Relaxed structures from a DFT study of Cl on O's site in amorphous Ga2O3

They can include metastable forms and reference structures, such as a clean host or a free molecule. Learned potentials proposed many of the starting structures, and made any amorphous part.

A periodic cell (ClGa72O107, charge +1), relaxed in r2SCAN:
180
Lattice="12.8758 0 0 0 12.8758 0 0 0 12.8758" pbc="T T T"
O 0.036 2.998 0.041
Ga 1.119 7.53 0.097
Ga 11.024 9.447 0.059
O 2.949 3.444 0.174
O 2.508 8.846 0.244
O 1.681 0.686 0.277
O 7.908 6.239 0.279
O 0.953 11.014 0.482
Ga 11.276 2.265 0.733
O 12.529 8.541 0.741
Ga 1.524 2.402 0.901
Ga 4.719 3.121 0.932
O 2.598 6.454 0.877
Ga 3.852 7.822 0.864
O 8.357 12.137 0.988
O 11.909 0.482 1.064
O 4.693 1.212 1.129
O 6.287 4.14 1.23
O 10.762 4.337 1.199
Ga 6.733 7.4 1.184
O 7.615 9.027 1.349
Ga 7.05 10.823 1.285
O 9.484 2.132 1.458
Ga 12.209 5.425 1.525
O 10.458 9.431 1.858
Ga 8.827 0.577 2.185
Ga 2.642 5.167 2.198
O 4.814 8.672 2.188
O 5.612 11.482 2.215
Ga 1.261 10.662 2.252
O 3.843 3.742 2.53
O 0.803 4.82 2.506
Ga 5.518 0.413 2.631
O 11.408 6.723 2.576
Ga 11.951 8.487 2.579
O 2.876 11.283 2.597
O 11.713 2.363 2.677
Ga 8.905 9.167 2.749
O 1.559 2.305 2.772
Ga 6.964 4.739 2.819
O 6.302 6.489 2.767
Ga 11.942 0.302 2.925
O 7.17 1.209 2.851
Ga 9.961 3.243 3.028
O 8.789 4.758 3.047
O 0.945 8.915 2.974
Ga 4.31 10.352 3.088
O 12.822 11.488 3.273
O 10.135 12.807 3.346
O 8.046 10.628 3.414
O 3.361 6.333 3.477
Ga 0.118 3.358 3.564
O 8.863 7.534 3.625
Ga 10.073 6.016 3.698
Ga 3.179 2.466 3.809
Ga 4.925 7.41 3.76
O 4.423 1.025 3.983
O 11.156 4.42 4.076
O 6.348 3.675 4.202
O 9.226 2.18 4.438
O 3.73 8.875 4.436
O 11.392 9.122 4.358
Ga 1.946 8.457 4.466
O 12.238 0.902 4.714
Ga 7.363 2.033 4.65
O 6.233 8.463 4.703
Ga 12.542 10.481 4.846
O 4.681 11.235 4.809
Ga 7.989 11.46 4.986
Ga 10.354 0.755 5.106
Ga 7.712 7.462 5.11
O 7.005 0.218 5.226
O 2.288 1.374 5.205
O 3.066 3.84 5.212
O 0.365 3.792 5.345
Ga 3.141 5.673 5.264
O 10.678 6.481 5.445
O 1.661 6.893 5.363
Ga 3.635 12.781 5.383
O 5.01 6.144 5.518
O 1.112 9.585 5.678
Ga 5.195 9.703 5.683
O 7.801 5.716 5.833
Ga 10.553 8.279 5.796
Ga 6.276 4.559 5.879
Ga 11.785 4.919 5.863
O 9.449 12.048 5.928
Ga 0.592 0.176 5.992
O 8.741 8.699 6.055
O 2.141 11.937 6.133
Ga 1.694 2.835 6.216
O 12.105 11.646 6.171
O 7.124 2.885 6.409
O 6.866 10.712 6.434
O 10.316 1.38 6.913
Ga 6.435 12.612 6.919
O 4.65 0.095 7.093
O 4.593 8.719 7.096
O 0.533 1.569 7.2
O 12.762 5.93 7.232
Ga 1.299 7.071 7.199
O 11.318 9.065 7.244
Ga 1.936 10.35 7.243
O 10.961 4.151 7.426
O 2.94 6.101 7.361
Ga 5.069 6.912 7.409
O 6.963 7.381 7.599
Ga 7.617 9.194 7.563
Ga 9.415 12.8 7.647
O 5.228 4.934 7.691
Ga 8.258 5.998 7.697
O 2.38 3.167 7.902
Ga 11.76 10.8 7.868
O 7.712 0.507 8.002
Ga 7.908 2.603 8.045
Ga 11.046 2.47 8.183
O 1.458 8.601 8.202
O 0.641 11.254 8.23
Ga 3.364 4.609 8.311
O 9.848 6.601 8.308
O 3.468 10.67 8.382
O 7.656 4.483 8.609
Ga 11.482 5.608 8.579
O 10.63 12.027 8.739
Ga 3.9 12.451 8.743
O 8.99 9.269 8.808
Ga 1.271 1.956 8.927
Ga 10.592 8.422 8.906
Ga 4.676 9.284 8.95
Cl 5.682 2.306 8.968
O 6.51 9.905 8.976
O 9.352 2.346 9.185
O 2.286 0.353 9.26
O 4.785 7.359 9.286
O 12.303 2.167 9.45
Ga 5.92 4.672 9.45
O 11.914 7.288 9.492
O 11.751 9.864 9.654
Ga 0.507 8.892 9.828
Ga 1.065 11.951 9.845
O 3.987 4.437 10.009
O 5.215 12.427 10.057
O 12.233 4.841 10.167
Ga 7.935 9.714 10.275
O 1.567 2.922 10.536
O 1.592 10.341 10.598
Ga 10.72 11.801 10.655
O 8.862 11.167 10.752
O 6.347 5.655 10.907
Ga 5.663 7.494 10.941
O 4.662 9.35 10.864
O 12.635 12.672 10.866
Ga 12.602 3.2 11.017
O 7.431 8.125 11.043
Ga 5.674 1.438 11.103
Ga 9.13 2.069 11.052
Ga 3.26 3.204 11.221
Ga 12.142 6.419 11.173
O 0.801 7.651 11.153
O 3.847 1.384 11.335
Ga 5.179 11.049 11.299
O 7.405 1.077 11.416
O 9.869 0.437 11.528
O 10.254 6.049 11.603
O 9.946 8.675 11.722
O 10.765 2.91 11.761
O 8.37 3.697 11.833
Ga 8.863 7.261 11.919
O 5.465 3.202 11.959
Ga 8.238 12.372 11.995
Ga 2.302 10.392 12.258
O 6.687 11.103 12.299
O 11.28 11.111 12.32
Ga 9.916 4.473 12.439
Ga 6.831 4.561 12.359
O 3.737 11.529 12.402
Ga 12.723 12.326 12.694
O 0.025 5.963 12.83
O 5.329 7.311 12.803
Ga 3.423 0.395 12.868

A periodic cell (ClGa72O107, charge +1), relaxed in HSE06:
180
Lattice="12.8758 0 0 0 12.8758 0 0 0 12.8758" pbc="T T T"
O 0.041 2.995 0.034
Ga 1.114 7.537 0.091
Ga 11.026 9.441 0.078
O 2.955 3.44 0.16
O 2.508 8.846 0.214
O 1.696 0.696 0.278
O 7.901 6.248 0.276
O 0.946 11.027 0.49
Ga 11.287 2.276 0.747
O 12.539 8.553 0.759
Ga 1.53 2.406 0.896
Ga 4.719 3.127 0.925
O 2.592 6.471 0.893
Ga 3.847 7.835 0.855
O 8.345 12.15 0.989
O 11.918 0.49 1.07
O 4.699 1.22 1.126
O 6.282 4.152 1.229
O 10.776 4.334 1.187
Ga 6.729 7.407 1.176
Ga 7.043 10.835 1.288
O 7.599 9.038 1.361
O 9.497 2.139 1.474
Ga 12.21 5.429 1.523
O 10.456 9.417 1.87
Ga 8.822 0.587 2.182
Ga 2.643 5.181 2.209
O 4.798 8.675 2.188
O 5.615 11.489 2.233
Ga 1.25 10.664 2.258
O 3.832 3.745 2.515
O 0.804 4.829 2.502
Ga 5.517 0.423 2.63
O 11.411 6.721 2.577
Ga 11.953 8.482 2.591
O 2.872 11.263 2.584
O 11.72 2.366 2.687
Ga 8.897 9.168 2.749
O 1.564 2.324 2.766
Ga 6.971 4.747 2.812
O 6.304 6.496 2.758
Ga 11.932 0.297 2.929
O 7.17 1.211 2.857
Ga 9.967 3.243 3.04
O 8.796 4.761 3.042
O 0.943 8.923 2.992
Ga 4.307 10.357 3.093
O 12.816 11.486 3.28
O 10.127 12.822 3.343
O 8.055 10.629 3.423
O 3.378 6.329 3.488
Ga 0.127 3.368 3.558
O 8.866 7.538 3.629
Ga 10.076 6.016 3.695
Ga 4.927 7.418 3.747
Ga 3.178 2.471 3.805
O 4.416 1.025 3.975
O 11.157 4.423 4.075
O 6.368 3.686 4.201
O 9.227 2.184 4.447
O 3.736 8.876 4.435
O 11.402 9.116 4.366
Ga 1.953 8.466 4.475
O 12.229 0.881 4.717
Ga 7.366 2.04 4.652
O 6.231 8.453 4.707
O 4.665 11.231 4.817
Ga 12.546 10.476 4.851
Ga 7.987 11.47 4.985
Ga 10.352 0.76 5.108
Ga 7.714 7.46 5.108
O 7.002 0.225 5.225
O 2.297 1.381 5.198
O 3.056 3.849 5.202
O 0.359 3.784 5.339
Ga 3.154 5.678 5.273
O 10.683 6.479 5.438
O 1.685 6.904 5.373
Ga 3.63 12.788 5.386
O 5.019 6.133 5.534
O 1.125 9.597 5.679
Ga 5.199 9.701 5.679
O 7.801 5.722 5.84
Ga 10.552 8.272 5.79
Ga 6.285 4.566 5.876
Ga 11.787 4.916 5.862
O 9.443 12.066 5.923
Ga 0.581 0.171 5.999
O 8.742 8.691 6.054
O 2.132 11.949 6.137
Ga 1.695 2.834 6.208
O 12.109 11.632 6.18
O 7.122 2.894 6.409
O 6.87 10.717 6.426
O 10.334 1.371 6.922
Ga 6.432 12.614 6.912
O 4.649 0.087 7.094
O 4.616 8.717 7.097
O 0.548 1.567 7.193
O 12.764 5.931 7.225
Ga 1.307 7.062 7.204
O 11.31 9.061 7.237
Ga 1.929 10.357 7.247
O 10.976 4.148 7.426
O 2.939 6.092 7.369
Ga 5.084 6.911 7.414
O 6.971 7.377 7.602
Ga 7.625 9.185 7.556
Ga 9.415 12.804 7.644
O 5.229 4.937 7.704
Ga 8.26 5.995 7.7
O 2.381 3.167 7.893
Ga 11.754 10.789 7.873
O 7.712 0.512 7.987
Ga 7.893 2.606 8.049
Ga 11.036 2.476 8.19
O 1.448 8.597 8.199
O 0.633 11.248 8.237
Ga 3.371 4.6 8.307
O 9.854 6.587 8.299
O 3.467 10.662 8.373
O 7.647 4.484 8.61
Ga 11.492 5.604 8.575
O 10.6 11.994 8.742
Ga 3.89 12.443 8.74
O 8.995 9.245 8.806
Ga 1.274 1.955 8.914
Ga 10.6 8.406 8.891
Ga 4.69 9.286 8.943
Cl 5.683 2.306 8.964
O 6.525 9.899 8.962
O 9.341 2.351 9.182
O 2.276 0.345 9.261
O 4.799 7.364 9.287
O 12.305 2.166 9.439
Ga 5.915 4.677 9.457
O 11.909 7.272 9.49
O 11.753 9.845 9.645
Ga 0.512 8.894 9.826
Ga 1.053 11.95 9.848
O 3.986 4.42 10.006
O 5.2 12.421 10.05
O 12.228 4.834 10.17
Ga 7.937 9.698 10.257
O 1.563 2.917 10.523
O 1.584 10.348 10.605
Ga 10.699 11.789 10.659
O 4.69 9.358 10.85
O 8.852 11.136 10.78
O 6.339 5.651 10.916
Ga 5.672 7.498 10.941
O 12.619 12.653 10.87
Ga 9.128 2.062 11.049
Ga 12.602 3.19 11.01
O 7.442 8.119 11.043
Ga 5.681 1.462 11.104
Ga 3.247 3.199 11.213
Ga 12.135 6.413 11.169
O 0.783 7.654 11.152
O 3.861 1.393 11.334
Ga 5.17 11.058 11.299
O 7.404 1.073 11.403
O 9.848 0.422 11.51
O 10.249 6.031 11.596
O 10.768 2.891 11.763
O 8.377 3.689 11.843
O 9.967 8.647 11.752
Ga 8.869 7.25 11.919
O 5.484 3.202 11.963
Ga 8.221 12.367 11.993
Ga 2.289 10.408 12.266
O 6.664 11.132 12.316
O 11.267 11.101 12.324
Ga 9.929 4.456 12.43
Ga 6.841 4.559 12.362
O 3.725 11.538 12.391
Ga 12.695 12.316 12.696
O 0.014 5.981 12.832
O 5.327 7.332 12.8
Ga 3.43 0.405 12.863

A periodic cell (ClGa72O107, charge -1), relaxed in r2SCAN:
180
Lattice="12.8758 0 0 0 12.8758 0 0 0 12.8758" pbc="T T T"
O 12.862 6.085 0.018
O 1.798 0.786 0.061
O 0.042 3.071 0.062
O 2.982 3.454 0.14
Ga 1.111 7.638 0.138
Ga 11.026 9.533 0.125
O 7.889 6.273 0.336
O 2.563 8.906 0.268
O 1.233 11.064 0.351
Ga 11.303 2.246 0.74
Ga 1.548 2.412 0.848
O 12.569 8.697 0.814
Ga 4.756 3.167 0.949
O 2.566 6.473 0.9
Ga 3.855 7.794 0.85
O 8.254 12.157 0.93
O 12.089 0.508 1.038
O 4.715 1.275 1.097
Ga 6.964 10.81 1.066
O 10.757 4.35 1.222
Ga 6.686 7.424 1.24
O 6.343 4.136 1.338
O 7.579 9.063 1.354
O 9.496 2.083 1.455
Ga 12.206 5.429 1.559
O 10.418 9.441 1.901
Ga 1.308 10.533 2.097
O 5.574 11.454 2.066
Ga 8.797 0.542 2.2
Ga 2.629 5.172 2.224
O 4.854 8.6 2.187
Ga 5.51 0.389 2.55
O 3.822 3.735 2.537
O 0.796 4.822 2.533
O 11.382 6.744 2.573
Ga 11.929 8.502 2.624
O 1.548 2.284 2.719
O 11.686 2.366 2.671
O 6.31 6.477 2.816
Ga 8.852 9.222 2.789
O 2.832 11.137 2.778
Ga 11.967 0.216 2.871
O 7.158 1.134 2.921
Ga 6.962 4.724 2.935
Ga 9.956 3.231 3.039
O 0.965 8.822 2.984
O 8.788 4.754 3.083
Ga 4.364 10.284 3.054
O 12.833 11.379 3.146
O 10.157 12.763 3.304
Ga 0.116 3.32 3.548
O 3.366 6.314 3.495
O 8.04 10.656 3.518
O 8.851 7.565 3.648
Ga 10.061 6.03 3.715
Ga 3.144 2.428 3.801
Ga 4.946 7.353 3.844
O 4.365 0.942 3.896
O 11.132 4.439 4.079
O 6.376 3.648 4.321
O 9.225 2.125 4.426
O 11.392 9.126 4.386
Ga 1.97 8.4 4.479
O 3.757 8.803 4.481
O 12.264 0.858 4.635
O 6.25 8.453 4.745
O 4.801 11.147 4.711
Ga 7.373 1.997 4.766
Ga 12.601 10.469 4.789
Ga 10.386 0.714 5.091
Ga 7.962 11.453 5.094
O 2.256 1.369 5.181
O 3.004 3.825 5.194
Ga 7.732 7.475 5.16
O 0.304 3.748 5.325
Ga 3.198 5.642 5.296
Ga 3.641 12.656 5.25
O 6.995 0.21 5.353
O 10.693 6.508 5.446
O 1.735 6.851 5.432
O 5.038 6.116 5.539
O 1.092 9.516 5.676
Ga 5.182 9.66 5.725
Ga 10.548 8.297 5.835
Ga 0.637 0.171 5.917
Ga 11.793 4.94 5.867
O 7.823 5.745 5.886
Ga 6.329 4.538 6.021
O 2.123 11.864 6.004
O 9.439 12.09 5.987
O 12.111 11.645 6.089
Ga 1.653 2.847 6.237
O 8.736 8.68 6.151
O 7.186 2.872 6.528
O 6.875 10.676 6.551
O 10.384 1.402 6.884
O 4.61 12.62 6.919
Ga 6.406 12.567 7.05
O 0.576 1.496 7.179
O 12.754 6.007 7.228
O 4.611 8.705 7.18
Ga 1.89 10.314 7.214
Ga 1.407 6.993 7.275
O 11.268 9.13 7.278
O 10.962 4.222 7.444
O 3.084 6.056 7.432
Ga 5.043 6.877 7.565
Ga 9.393 0.05 7.688
Cl 4.313 2.293 7.653
Ga 8.278 6.031 7.75
O 6.944 7.385 7.725
Ga 7.555 9.185 7.686
O 5.4 4.966 7.771
Ga 11.709 10.877 7.816
O 1.79 3.609 7.937
O 7.654 0.523 8.112
Ga 10.975 2.541 8.183
Ga 3.444 4.378 8.232
O 1.456 8.568 8.23
O 0.604 11.259 8.173
Ga 7.724 2.591 8.279
O 9.878 6.68 8.312
O 3.353 10.684 8.352
Ga 11.507 5.68 8.589
Ga 3.801 12.519 8.597
O 7.822 4.503 8.651
O 10.616 12.089 8.735
Ga 1.203 2.038 8.894
Ga 10.552 8.494 8.938
O 8.916 9.287 8.924
Ga 4.546 9.334 9.034
O 6.418 9.894 9.148
O 2.231 0.402 9.24
O 9.35 2.278 9.199
O 12.26 2.238 9.427
O 4.732 7.457 9.439
Ga 6.055 4.323 9.515
O 11.901 7.371 9.537
O 11.71 9.943 9.676
O 5.267 12.495 9.694
Ga 0.468 8.933 9.832
Ga 1.044 11.971 9.786
O 4.035 4.385 9.968
O 12.237 4.909 10.201
Ga 7.871 9.781 10.421
O 1.55 2.884 10.57
O 1.517 10.379 10.578
Ga 5.912 1.983 10.714
Ga 10.8 11.807 10.673
O 8.955 11.18 10.789
O 12.638 12.705 10.835
O 6.473 5.551 10.859
Ga 5.785 7.255 10.919
O 4.26 9.694 10.881
Ga 12.607 3.239 11.013
Ga 5.213 11.279 11.049
O 4.098 1.539 11.117
Ga 9.163 2.085 11.073
O 7.43 8.122 11.119
Ga 3.254 3.233 11.175
Ga 12.144 6.483 11.207
O 0.792 7.717 11.195
O 7.429 1.137 11.358
O 9.926 0.466 11.569
O 10.254 6.088 11.637
O 10.799 2.933 11.766
O 9.943 8.718 11.828
O 8.415 3.707 11.906
Ga 8.278 12.448 11.934
Ga 8.875 7.294 11.994
Ga 2.651 10.346 12.014
O 5.522 3.357 12.064
O 6.735 10.999 12.052
O 3.893 11.72 12.316
Ga 9.963 4.491 12.449
O 11.383 11.163 12.372
Ga 6.902 4.608 12.459
Ga 3.568 0.584 12.637
Ga 0.04 12.328 12.653
O 5.332 7.293 12.772

A periodic cell (ClGa72O107, charge -1), relaxed in HSE06:
180
Lattice="12.8758 0 0 0 12.8758 0 0 0 12.8758" pbc="T T T"
O 12.853 6.1 0.018
O 1.803 0.79 0.069
O 0.045 3.064 0.054
O 2.986 3.446 0.126
Ga 1.107 7.643 0.13
Ga 11.031 9.529 0.14
O 2.562 8.902 0.244
O 7.883 6.279 0.331
O 1.224 11.067 0.356
Ga 11.313 2.255 0.754
Ga 1.552 2.416 0.844
Ga 3.852 7.804 0.847
O 12.577 8.703 0.829
Ga 4.753 3.17 0.943
O 2.566 6.485 0.909
O 8.244 12.171 0.932
O 12.086 0.51 1.045
O 4.713 1.28 1.102
Ga 6.96 10.822 1.075
O 10.771 4.348 1.209
Ga 6.686 7.429 1.234
O 6.333 4.15 1.336
O 7.566 9.072 1.366
O 9.507 2.092 1.469
Ga 12.205 5.437 1.554
O 10.419 9.43 1.91
Ga 1.299 10.533 2.101
O 5.579 11.462 2.087
Ga 8.79 0.556 2.195
Ga 2.628 5.185 2.231
O 4.838 8.605 2.19
O 3.809 3.739 2.523
O 0.795 4.83 2.525
Ga 5.507 0.399 2.555
O 11.385 6.743 2.576
Ga 11.932 8.498 2.634
O 1.55 2.303 2.713
O 11.692 2.372 2.679
O 6.313 6.484 2.808
Ga 8.85 9.219 2.789
O 2.828 11.121 2.769
Ga 11.953 0.203 2.874
O 7.155 1.142 2.923
Ga 6.969 4.732 2.928
Ga 9.962 3.233 3.048
O 0.964 8.828 2.998
O 8.795 4.757 3.077
Ga 4.361 10.289 3.061
O 12.827 11.375 3.152
O 10.145 12.778 3.3
Ga 0.122 3.333 3.539
O 3.376 6.312 3.501
O 8.052 10.648 3.53
Ga 10.065 6.03 3.714
O 8.855 7.567 3.654
Ga 3.14 2.434 3.798
Ga 4.949 7.355 3.837
O 4.354 0.944 3.893
O 11.131 4.443 4.081
O 6.395 3.661 4.32
O 9.226 2.132 4.433
O 11.402 9.12 4.391
Ga 1.976 8.405 4.485
O 3.763 8.799 4.484
O 12.251 0.835 4.635
O 6.249 8.445 4.75
O 4.781 11.143 4.725
Ga 7.376 2.007 4.767
Ga 12.605 10.464 4.794
Ga 10.38 0.722 5.092
Ga 7.965 11.459 5.094
O 2.256 1.377 5.176
O 2.995 3.834 5.184
Ga 7.734 7.476 5.161
O 6.998 0.215 5.345
O 0.3 3.746 5.317
Ga 3.208 5.645 5.3
Ga 3.635 12.668 5.26
O 10.699 6.508 5.442
O 1.754 6.86 5.44
O 5.043 6.11 5.543
O 1.107 9.528 5.673
Ga 5.18 9.652 5.721
Ga 10.546 8.293 5.829
Ga 0.626 0.17 5.92
Ga 11.795 4.937 5.867
O 7.822 5.752 5.891
Ga 6.334 4.546 6.022
O 2.116 11.877 6.006
O 9.437 12.105 5.98
O 8.738 8.677 6.148
O 12.119 11.632 6.098
Ga 1.652 2.849 6.228
O 7.181 2.877 6.528
O 6.881 10.684 6.548
O 10.392 1.396 6.894
O 4.611 12.644 6.922
Ga 6.406 12.573 7.035
O 0.582 1.498 7.171
O 12.762 6 7.225
O 4.633 8.704 7.185
Ga 1.883 10.323 7.214
Ga 1.413 6.987 7.278
O 11.263 9.127 7.27
O 10.976 4.219 7.444
O 3.087 6.053 7.438
Cl 4.323 2.314 7.647
Ga 5.054 6.88 7.572
Ga 9.394 0.049 7.684
O 6.953 7.386 7.721
Ga 7.561 9.184 7.678
O 5.403 4.978 7.776
Ga 8.281 6.031 7.75
Ga 11.707 10.867 7.822
O 1.802 3.598 7.929
O 7.656 0.526 8.095
Ga 10.967 2.544 8.187
Ga 3.446 4.379 8.233
O 1.447 8.564 8.226
O 0.598 11.253 8.18
Ga 7.715 2.594 8.279
O 9.884 6.669 8.303
O 3.358 10.679 8.332
O 7.812 4.506 8.644
Ga 11.516 5.675 8.585
Ga 3.798 12.509 8.595
O 10.592 12.06 8.737
Ga 1.203 2.036 8.883
Ga 10.56 8.479 8.922
O 8.923 9.268 8.917
Ga 4.559 9.34 9.034
O 6.433 9.889 9.142
O 2.225 0.394 9.232
O 9.341 2.287 9.197
O 12.261 2.238 9.419
O 4.752 7.467 9.445
Ga 6.051 4.331 9.514
O 11.896 7.356 9.534
O 11.714 9.924 9.665
O 5.252 12.481 9.695
Ga 0.472 8.933 9.828
Ga 1.037 11.971 9.787
O 4.034 4.374 9.967
O 12.232 4.902 10.204
Ga 7.879 9.763 10.401
O 1.547 2.878 10.559
O 1.517 10.383 10.576
Ga 5.913 1.989 10.722
Ga 10.784 11.8 10.679
O 8.948 11.149 10.819
O 12.628 12.687 10.84
O 6.463 5.544 10.87
Ga 5.796 7.252 10.926
O 4.258 9.711 10.869
Ga 12.606 3.23 11.007
O 4.105 1.54 11.126
Ga 9.158 2.076 11.068
O 7.442 8.117 11.121
Ga 5.205 11.286 11.061
Ga 3.246 3.223 11.166
Ga 12.138 6.478 11.203
O 0.774 7.721 11.193
O 7.427 1.131 11.345
O 9.904 0.45 11.549
O 10.25 6.069 11.631
O 10.8 2.912 11.768
O 8.421 3.697 11.914
O 9.969 8.686 11.854
Ga 8.26 12.438 11.932
Ga 8.884 7.282 11.996
Ga 2.643 10.354 12.014
O 5.537 3.348 12.07
O 6.718 11.026 12.072
O 3.88 11.726 12.316
Ga 9.974 4.473 12.44
O 11.376 11.155 12.374
Ga 6.91 4.599 12.461
Ga 3.567 0.589 12.644
Ga 0.022 12.319 12.658
O 5.333 7.317 12.771
